Relaxed point defects in SrSiO3 (C2/c)

Each is one defect in a periodic cell, named by the atoms that it adds and removes. Nearby atoms may have rearranged, and its site needn't be the most stable one. Unless it was free, the lattice is the bulk crystal's, which may come from another functional.

N in place of one O atom (NO53Si18Sr18, charge +1, atomic moments summing to 1.3 μB), loosely relaxed in r2SCAN:
90
Lattice="-4.0068 0 10.1288 12.3456 0 -0.0057 6.1728 10.7281 -0.0029" pbc="T T T"
Sr 7.244 1.858 0.005
Sr 5.102 5.298 0.014
Sr 11.264 8.883 0.007
Sr 15.417 8.934 0.017
Sr 7.254 9.003 0.007
O 13.445 2.96 0.886
O 5.129 3.113 1.129
O 7.319 6.478 1.064
O 11.343 6.675 1.12
O 13.478 10.075 1.063
O 17.49 10.268 1.127
O 9.177 2.889 1.167
O 15.298 6.463 1.162
O 9.123 10.085 1.182
Si 12.824 3.326 2.281
O 6.484 1.363 2.521
Si 5.163 2.382 2.542
O 12.697 4.931 2.537
Si 11.35 5.963 2.537
O 5.161 6.203 2.537
Si 6.708 6.84 2.492
O 6.489 8.498 2.512
O 16.184 8.499 2.543
Si 5.164 9.512 2.531
O 11.33 9.803 2.539
Si 12.878 10.433 2.496
O 3.822 1.382 2.576
O 11.376 2.621 2.558
Si 9.802 3.268 2.577
O 10.052 4.917 2.566
Si 3.616 6.842 2.567
Si 9.788 10.447 2.584
N 1.402 2.797 3.688
O 7.372 6.471 3.893
O 11.393 6.692 3.948
O 13.539 10.06 3.899
O 5.19 10.246 3.946
O 9.216 2.888 4.005
O 5.195 3.109 3.961
O 2.999 6.488 3.998
O 9.2 10.094 4.027
Sr -1.041 1.628 5.126
Sr 7.265 1.789 5.06
Sr 5.249 5.312 5.061
Sr 9.248 5.429 5.069
Sr 7.253 8.928 5.053
Sr 11.411 8.887 5.052
Sr 15.435 8.997 5.063
Sr 3.285 1.813 5.212
Sr 13.389 5.535 5.153
O 11.522 4.168 6.08
O 5.31 7.816 6.124
O 9.313 0.455 6.194
O 0.979 0.728 6.221
O 5.356 0.655 6.172
O 3.098 4.061 6.174
O 7.139 4.246 6.218
O 9.311 7.611 6.174
O 13.299 7.84 6.258
Si 10.904 3.854 7.524
O 9.361 4.504 7.55
Si 1.626 0.314 7.62
Si 4.723 0.272 7.588
O 3.184 0.929 7.612
Si 9.327 1.195 7.607
O -1.684 2.2 7.589
O 8.009 2.217 7.608
Si 7.807 3.877 7.618
Si 3.155 4.787 7.595
O 1.841 5.82 7.636
O 4.482 5.8 7.569
Si 4.712 7.457 7.56
O 3.171 8.11 7.606
Si 9.326 8.364 7.576
O 8.008 9.387 7.575
O 10.668 9.355 7.562
Si 1.629 7.48 7.669
O -0.776 4.256 8.92
O -3.002 0.458 9.019
O 5.358 0.63 8.999
O 3.194 4.036 8.997
O 7.212 4.253 9.049
O 9.337 7.651 8.998
O 5.379 7.815 8.963
O 1.025 0.658 9.058
O 1.023 7.834 9.097
Sr 9.427 5.483 10.026
Sr 7.227 1.684 10.081
Sr -0.892 1.772 10.097
Sr 5.258 5.367 10.109

N in place of one O atom (NO53Si18Sr18, atomic moments summing to 0.7 μB), loosely relaxed in r2SCAN:
90
Lattice="-4.0068 0 10.1288 12.3456 0 -0.0057 6.1728 10.7281 -0.0029" pbc="T T T"
Sr 11.265 1.719 0.004
Sr 5.108 5.298 0.009
Sr 9.257 5.357 -0.001
Sr 11.265 8.875 0.003
Sr 15.441 8.949 -0.006
O 13.464 2.888 1.039
O 5.145 3.109 1.12
O 7.321 6.496 1.054
O 15.34 6.495 1.144
O 11.284 6.676 1.105
O 13.493 10.07 1.057
O 17.499 10.261 1.112
O 9.128 2.896 1.162
O 9.139 10.058 1.167
O 6.494 1.355 2.513
Si 5.17 2.373 2.531
O 11.324 2.606 2.525
Si 12.878 3.25 2.484
O 9.99 4.925 2.545
N 12.73 4.963 2.502
Si 11.322 5.948 2.526
O 5.179 6.21 2.531
Si 6.722 6.852 2.489
O 6.502 8.509 2.509
O 16.197 8.513 2.542
Si 5.178 9.526 2.529
O 11.344 9.786 2.528
Si 12.888 10.427 2.489
O 3.844 1.358 2.55
Si 9.788 3.267 2.567
Si 3.637 6.856 2.564
Si 9.8 10.429 2.568
O 1.18 2.869 3.902
O 5.194 3.11 3.942
O 7.382 6.482 3.892
O 11.334 6.674 3.949
O 13.549 10.052 3.891
O 5.203 10.258 3.942
O 9.187 2.911 4.003
O 3.039 6.503 4.002
O 9.198 10.073 4.002
Sr 5.254 5.3 5.049
Sr -0.934 1.717 5.054
Sr 7.256 1.789 5.064
Sr 3.094 1.855 5.075
Sr 1.11 5.384 5.099
Sr 9.262 5.425 5.067
Sr 7.259 8.939 5.06
Sr 11.415 8.874 5.052
Sr 15.448 9.012 5.061
O 5.313 0.659 6.12
O 11.505 4.237 6.121
O 5.323 7.808 6.121
O 9.313 0.467 6.181
O 0.959 0.673 6.233
O 3.143 4.049 6.181
O 7.133 4.248 6.234
O 9.314 7.615 6.184
O 13.31 7.822 6.224
Si 10.892 3.876 7.548
Si 1.621 0.3 7.633
Si 4.709 0.301 7.554
O 3.165 0.941 7.594
Si 9.344 1.205 7.591
O -1.676 2.22 7.575
O 8.019 2.221 7.614
Si 7.802 3.878 7.633
O 9.347 4.516 7.584
Si 3.173 4.782 7.595
O 1.851 5.802 7.62
O 4.497 5.798 7.576
Si 1.629 7.459 7.633
Si 4.717 7.455 7.554
O 3.172 8.097 7.588
Si 9.34 8.358 7.59
O 8.016 9.373 7.612
O 10.666 9.373 7.568
O -2.972 0.466 9.005
O 5.371 0.673 8.954
O 3.196 4.039 9.002
O -0.795 4.249 8.959
O 9.366 7.628 9.005
O 5.374 7.831 8.955
O 1.017 0.656 9.067
O 7.2 4.24 9.065
O 1.025 7.821 9.064
Sr -0.921 1.783 10.125
Sr 3.239 1.854 10.118
Sr 9.455 5.449 10.079
Sr 3.247 9.01 10.117

N in place of one O atom (NO107Si36Sr36, charge -1), relaxed in r2SCAN:
180
Lattice="0 -14.3041 0 10.1796 -3.576 -10.1317 8.3388 -7.1521 10.1231" pbc="T T T"
O 9.05 -11.153 -9
O 9.151 -4.057 -9.019
O 9.158 -15.275 -7.605
Si 7.637 -14.603 -7.56
Si 10.725 -14.577 -7.648
O 7.819 -12.951 -7.583
N 10.572 -12.914 -7.615
Si 9.21 -11.95 -7.601
O 9.174 -8.075 -7.6
Si 10.723 -7.45 -7.638
Si 7.625 -7.447 -7.562
O 7.85 -5.792 -7.582
O 10.503 -5.795 -7.619
Si 9.177 -4.778 -7.601
O 11.373 -15.11 -6.262
O 9.096 -11.15 -6.2
O 11.388 -7.823 -6.238
O 9.199 -4.055 -6.185
O 13.216 -18.559 -6.13
O 7.018 -14.968 -6.126
O 13.244 -11.36 -6.12
O 7.019 -7.799 -6.128
Sr 11.244 -12.528 -5.183
Sr 11.263 -19.664 -5.069
Sr 5.105 -16.086 -5.068
Sr 9.275 -16.137 -5.127
Sr 13.243 -16.029 -5.081
Sr 7.132 -12.441 -5.104
Sr 9.239 -9.034 -5.093
Sr 5.09 -8.947 -5.063
Sr 13.278 -8.88 -5.062
Sr 7.107 -5.291 -5.061
O 13.331 -13.842 -3.964
O 9.335 -13.642 -4.011
O 9.325 -6.496 -4.008
O 13.331 -20.992 -3.943
O 7.145 -17.42 -3.947
O 11.126 -17.227 -3.899
O 4.958 -13.635 -3.891
O 7.128 -10.259 -3.939
O 11.147 -10.037 -3.91
O 4.967 -6.475 -3.893
Si 14.886 -17.577 -2.58
O 8.504 -15.659 -2.562
Si 8.725 -14.001 -2.585
Si 13.341 -13.102 -2.556
O 14.67 -12.086 -2.564
Si 14.898 -10.43 -2.574
O 8.493 -8.507 -2.554
Si 8.723 -6.853 -2.576
Si 13.352 -20.256 -2.531
O 12.025 -19.242 -2.515
O 14.67 -19.233 -2.549
Si 11.795 -17.587 -2.501
O 13.338 -16.944 -2.549
Si 7.183 -16.676 -2.542
O 5.858 -15.658 -2.518
Si 5.634 -14.001 -2.496
O 7.178 -13.363 -2.541
O 12.023 -12.083 -2.529
Si 11.803 -10.43 -2.513
O 13.352 -9.792 -2.54
Si 7.168 -9.523 -2.531
O 5.848 -8.5 -2.505
Si 5.63 -6.844 -2.493
O 7.178 -6.212 -2.537
O 15.541 -17.182 -1.184
O 9.381 -13.634 -1.177
O 3.219 -10.066 -1.161
O 15.559 -10.063 -1.172
O 9.387 -6.479 -1.176
O 3.214 -2.907 -1.173
O 13.365 -20.995 -1.122
O 17.353 -20.805 -1.07
O 7.209 -17.413 -1.13
O 11.196 -17.227 -1.066
O 13.364 -13.842 -1.143
O 5.031 -13.649 -1.06
O 17.372 -13.645 -1.073
O 7.199 -10.257 -1.118
O 11.197 -10.073 -1.078
O 5.033 -6.478 -1.06
Sr 17.464 -23.294 0.041
Sr 11.279 -19.734 0.006
Sr 15.458 -19.654 0.042
Sr 5.105 -16.157 0
Sr 17.436 -16.183 0.017
Sr 9.262 -16.088 -0.014
Sr 13.42 -16.027 -0.02
Sr 11.271 -12.582 -0.015
Sr 3.063 -12.519 0.01
Sr 7.248 -12.453 -0.021
Sr 15.432 -12.511 -0.014
Sr 5.09 -9.005 0.014
Sr 9.265 -8.942 -0.01
Sr 13.437 -8.875 -0.014
Sr 3.085 -5.374 0.007
Sr 7.251 -5.292 -0.014
Sr 1.074 -1.719 -0.007
Sr 1.051 -8.891 0.09
O 13.477 -18.53 1.051
O 7.331 -14.965 1.058
O 11.314 -14.762 1.116
O 1.13 -11.502 1.056
O 13.487 -11.394 1.051
O 5.157 -11.2 1.119
O 3.014 -7.793 1.145
O 7.339 -7.798 1.057
O 11.314 -7.621 1.115
O 1.148 -4.23 1.061
O 5.165 -4.032 1.12
O 15.291 -22.14 1.167
O 9.132 -18.546 1.165
O 2.979 -15 1.168
O 15.299 -14.966 1.16
O 9.135 -11.403 1.162
O 11.338 -18.816 2.528
Si 12.884 -18.176 2.488
O 10.018 -16.52 2.546
O 12.663 -16.519 2.508
Si 11.341 -15.501 2.526
O 5.185 -15.253 2.533
Si 6.728 -14.611 2.492
O 3.866 -12.967 2.546
O 6.505 -12.955 2.51
Si 5.179 -11.938 2.529
O 11.341 -11.671 2.524
Si 12.888 -11.035 2.485
O 10.021 -9.377 2.546
O 12.662 -9.38 2.507
Si 11.344 -8.357 2.526
O 5.191 -8.085 2.529
Si 6.732 -7.445 2.491
O 3.862 -5.781 2.549
O 6.507 -5.789 2.511
Si 5.185 -4.768 2.531
Si 9.795 -18.176 2.566
Si 3.636 -14.62 2.569
Si 9.797 -11.033 2.563
Si 3.644 -7.441 2.566
O 13.535 -18.544 3.895
O 7.39 -14.98 3.894
O 11.363 -14.767 3.939
O 13.547 -11.409 3.887
O 5.206 -11.201 3.939
O 7.398 -7.817 3.89
O 11.368 -7.619 3.937
O 5.214 -4.032 3.941
O 9.19 -18.529 4
O 9.193 -11.389 3.997
Sr 5.238 -9.004 5.048
Sr 7.258 -19.663 5.068
Sr 11.422 -19.731 5.052
Sr 5.252 -16.16 5.065
Sr 9.268 -16.03 5.083
Sr 11.416 -12.586 5.053
Sr 7.256 -12.521 5.065
Sr 9.272 -8.87 5.072
O 11.489 -17.216 6.132
O 5.314 -13.653 6.117
O 11.493 -10.078 6.117
O 5.329 -6.494 6.128
O 9.319 -20.985 6.171
O 7.14 -17.211 6.232
O 9.316 -13.842 6.19
O 7.136 -10.059 6.226
Si 9.341 -20.256 7.588
O 8.019 -19.239 7.612
O 10.663 -19.236 7.572
Si 7.795 -17.581 7.64
Si 10.883 -17.578 7.566
O 9.34 -16.943 7.603
Si 9.339 -13.109 7.604
O 8.018 -12.087 7.613
O 10.664 -12.089 7.577
Si 7.796 -10.431 7.629
Si 10.89 -10.434 7.551
O 9.344 -9.796 7.591
O 9.373 -21.015 8.984
O 9.365 -13.84 9.017
